Relaxed point defects in Pt2Ga2Al (P-3m1)

Each is one defect in a periodic cell, named by the atoms that it adds and removes. Nearby atoms may have rearranged, and its site needn't be the most stable one. Unless it was free, the lattice is the bulk crystal's, which may come from another functional.

One interstitial N atom (Al14Ga28NPt28), relaxed in r2SCAN with the lattice free:
71
Lattice="2.1445 -11.0443 0.0633 6.367 18.3946 -0.0851 6.3884 18.3383 10.3248" pbc="T T T"
Pt 2.1 -8.312 0.539
Al 8.541 7.481 0.486
Pt 2.167 -1.263 0.819
Pt 6.376 6.146 0.825
Pt 4.19 9.857 0.801
Pt 6.35 13.497 0.783
Pt 4.262 -4.901 0.865
Pt 4.221 2.464 0.853
Ga 8.503 12.286 1.749
Ga 4.255 4.915 1.822
Ga 6.129 8.518 1.83
Ga 6.382 15.915 1.775
Ga 4.25 -2.475 1.865
Ga 6.365 1.254 1.853
N 8.921 8.67 1.936
Ga 2.347 1.079 1.966
Ga 2.13 6.083 3.308
Ga 6.404 6.07 3.34
Ga 4.187 9.826 3.328
Ga 6.393 13.434 3.287
Ga 8.536 17.109 3.297
Ga 4.283 2.433 3.377
Ga 8.427 9.703 3.421
Pt 4.269 4.855 4.341
Pt 6.329 8.548 4.327
Pt 8.522 12.145 4.254
Pt 6.399 15.915 4.284
Pt 10.632 15.877 4.305
Pt 6.39 1.194 4.371
Pt 8.637 19.529 4.415
Al 8.514 14.641 5.134
Al 6.395 18.341 5.128
Al 8.529 22.004 5.088
Al 6.409 3.656 5.194
Al 4.245 7.311 5.167
Al 6.365 10.995 5.166
Al 10.676 18.328 5.189
Pt 6.382 13.453 5.95
Pt 8.506 24.458 5.891
Pt 6.399 6.104 6.017
Pt 8.517 9.741 5.986
Pt 4.259 9.772 6.018
Pt 8.513 17.077 6.005
Pt 10.698 20.839 6.005
Ga 8.511 12.217 6.936
Ga 10.641 30.627 6.917
Ga 6.369 8.536 7.027
Ga 6.377 15.91 6.986
Ga 10.63 15.877 6.984
Ga 8.545 19.564 6.986
Ga 10.645 23.278 6.951
Ga 8.525 9.663 8.438
Ga 10.639 28.148 8.44
Ga 10.627 13.448 8.473
Ga 6.388 13.506 8.479
Ga 8.472 17.132 8.509
Ga 10.643 20.81 8.495
Ga 12.796 24.494 8.464
Pt 8.491 12.33 9.401
Pt 6.368 15.924 9.514
Pt 10.666 15.88 9.481
Pt 8.531 19.556 9.465
Pt 12.76 19.588 9.484
Pt 10.648 23.266 9.456
Pt 12.739 26.901 9.472
Al 8.54 22.065 10.239
Al 10.618 25.704 10.223
Al 12.694 29.422 10.219
Al 8.512 14.663 10.298
Al 10.632 18.351 10.268
Al 12.758 22.031 10.316
